Relaxed point defects in BiYTe (P4/nmm)

Each is one defect in a periodic cell, named by the atoms that it adds and removes. Nearby atoms may have rearranged, and its site needn't be the most stable one. Unless it was free, the lattice is the bulk crystal's, which may come from another functional.

One interstitial H atom (Bi12HTe12Y12), relaxed in r2SCAN with the lattice free:
37
Lattice="8.6957 0 0 -13.0435 0 9.3656 0 -13.3195 0" pbc="T T T"
Bi 1.124 -9.992 0
Bi 1.124 -5.552 0.004
Bi 5.471 -5.543 0.025
Bi 1.124 -1.112 0.004
Bi 5.471 -1.121 0.025
Bi 5.471 -9.992 0.262
Y 1.124 -12.198 2.636
Y 1.124 -7.786 2.636
Y 1.124 -3.332 2.647
Y -3.224 -3.332 2.659
Y -3.224 -12.364 2.752
Y -3.224 -7.619 2.752
Te -1.089 -9.992 3.491
Te 3.337 -9.992 3.491
Te -1.031 -5.533 3.53
Te 3.278 -5.533 3.53
Te -1.031 -1.131 3.53
Te 3.278 -1.131 3.53
Te -7.572 -12.232 5.825
Te -7.572 -7.751 5.825
Te -3.224 -3.332 5.85
Te -3.224 -12.227 5.885
Te -3.224 -7.757 5.885
Te -7.572 -3.332 5.853
Y -5.411 -9.992 6.688
Y -1.038 -9.992 6.688
Y -5.402 -5.534 6.718
Y -1.046 -5.534 6.718
Y -5.402 -1.13 6.718
Y -1.046 -1.13 6.718
H -7.572 -9.992 7.692
Bi -9.744 -12.218 9.361
Bi -5.401 -12.218 9.361
Bi -9.744 -7.766 9.361
Bi -5.401 -7.766 9.361
Bi -9.751 -3.332 9.364
Bi -5.393 -3.332 9.364
